Relaxed structures from a DFT study of a 3-layer stack of MoSi2N4 in AbBcBbA BaAcAaB AbBcBbA stacking; sites lettered from the bottom, anions in capitals

They can include metastable forms, forms that only their symmetry keeps from distorting, and reference structures, such as a clean host or a free molecule. Many lattices were held, and may come from another functional.

A free-standing sheet (3 Mo, 12 N and 6 Si atoms), relaxed in r2SCAN+rVV10:
21
Lattice="2.5036 -1.4454 0 2.5036 1.4454 0 0 0 42" pbc="T T F"
N 0 0 7.684
Si 1.669 0 8.179
N 1.669 0 9.914
Mo 3.338 0 11.16
N 1.669 0 12.407
Si 1.669 0 14.141
N 0 0 14.632
N 1.669 0 17.529
Si 0 0 18.02
N 0 0 19.754
Mo 3.338 0 21
N 0 0 22.246
Si 0 0 23.98
N 1.669 0 24.471
N 0 0 27.368
Si 1.669 0 27.859
N 1.669 0 29.593
Mo 3.338 0 30.84
N 1.669 0 32.086
Si 1.669 0 33.821
N 0 0 34.316

A free-standing sheet (1 Mo, 4 N and 2 Si atoms), relaxed in r2SCAN+rVV10:
7
Lattice="2.5036 -1.4454 0 2.5036 1.4454 0 0 0 42" pbc="T T F"
N 0 0 17.524
Si 1.669 0 18.019
N 1.669 0 19.753
Mo 3.338 0 21
N 1.669 0 22.247
Si 1.669 0 23.981
N 0 0 24.476

A free-standing sheet (3 Mo, 12 N and 6 Si atoms), relaxed in rev-vdW-DF2:
21
Lattice="2.5144 -1.4517 0 2.5144 1.4517 0 0 0 42" pbc="T T F"
N 0 0 7.634
Si 1.676 0 8.136
N 1.676 0 9.881
Mo 3.353 0 11.127
N 1.676 0 12.373
Si 1.676 0 14.118
N 0 0 14.617
N 1.676 0 17.51
Si 0 0 18.009
N 0 0 19.754
Mo 3.353 0 21
N 0 0 22.246
Si 0 0 23.991
N 1.676 0 24.49
N 0 0 27.383
Si 1.676 0 27.882
N 1.676 0 29.627
Mo 3.353 0 30.873
N 1.676 0 32.119
Si 1.676 0 33.864
N 0 0 34.366

A free-standing sheet (1 Mo, 4 N and 2 Si atoms), relaxed in rev-vdW-DF2:
7
Lattice="2.5144 -1.4517 0 2.5144 1.4517 0 0 0 42" pbc="T T F"
N 0 0 17.507
Si 1.676 0 18.009
N 1.676 0 19.754
Mo 3.353 0 21
N 1.676 0 22.246
Si 1.676 0 23.991
N 0 0 24.493

A free-standing sheet (1 Mo, 4 N and 2 Si atoms), relaxed in optB86b-vdW with the lattice free:
7
Lattice="2.5139 -1.4514 0 2.5139 1.4514 0 0 0 21" pbc="T T F"
N 0 0 7.004
Si 1.676 0 7.509
N 1.676 0 9.254
Mo 3.352 0 10.5
N 1.676 0 11.746
Si 1.676 0 13.491
N 0 0 13.996

A free-standing sheet (3 Mo, 12 N and 6 Si atoms), relaxed in optB86b-vdW:
21
Lattice="2.5139 -1.4514 0 2.5139 1.4514 0 0 0 42" pbc="T T F"
N 0 0 7.631
Si 1.676 0 8.136
N 1.676 0 9.881
Mo 3.352 0 11.127
N 1.676 0 12.373
Si 1.676 0 14.119
N 0 0 14.62
N 1.676 0 17.507
Si 0 0 18.009
N 0 0 19.754
Mo 3.352 0 21
N 0 0 22.246
Si 0 0 23.991
N 1.676 0 24.493
N 0 0 27.38
Si 1.676 0 27.881
N 1.676 0 29.627
Mo 3.352 0 30.873
N 1.676 0 32.119
Si 1.676 0 33.864
N 0 0 34.369

A free-standing sheet (1 Mo, 4 N and 2 Si atoms), relaxed in optB86b-vdW:
7
Lattice="2.5139 -1.4514 0 2.5139 1.4514 0 0 0 42" pbc="T T F"
N 0 0 17.504
Si 1.676 0 18.009
N 1.676 0 19.754
Mo 3.352 0 21
N 1.676 0 22.246
Si 1.676 0 23.991
N 0 0 24.496

A free-standing sheet (3 Mo, 12 N and 6 Si atoms), relaxed in LDA:
21
Lattice="2.4929 -1.4392 0 2.4929 1.4392 0 0 0 42" pbc="T T F"
N 0 0 7.774
Si 1.662 0 8.269
N 1.662 0 10.002
Mo 3.324 0 11.233
N 1.662 0 12.464
Si 1.662 0 14.196
N 0 0 14.688
N 1.662 0 17.545
Si 0 0 18.037
N 0 0 19.769
Mo 3.324 0 21
N 0 0 22.231
Si 0 0 23.963
N 1.662 0 24.455
N 0 0 27.312
Si 1.662 0 27.804
N 1.662 0 29.536
Mo 3.324 0 30.767
N 1.662 0 31.998
Si 1.662 0 33.731
N 0 0 34.226

A free-standing sheet (1 Mo, 4 N and 2 Si atoms), relaxed in LDA:
7
Lattice="2.4929 -1.4392 0 2.4929 1.4392 0 0 0 42" pbc="T T F"
N 0 0 17.541
Si 1.662 0 18.037
N 1.662 0 19.769
Mo 3.324 0 21
N 1.662 0 22.231
Si 1.662 0 23.963
N 0 0 24.459
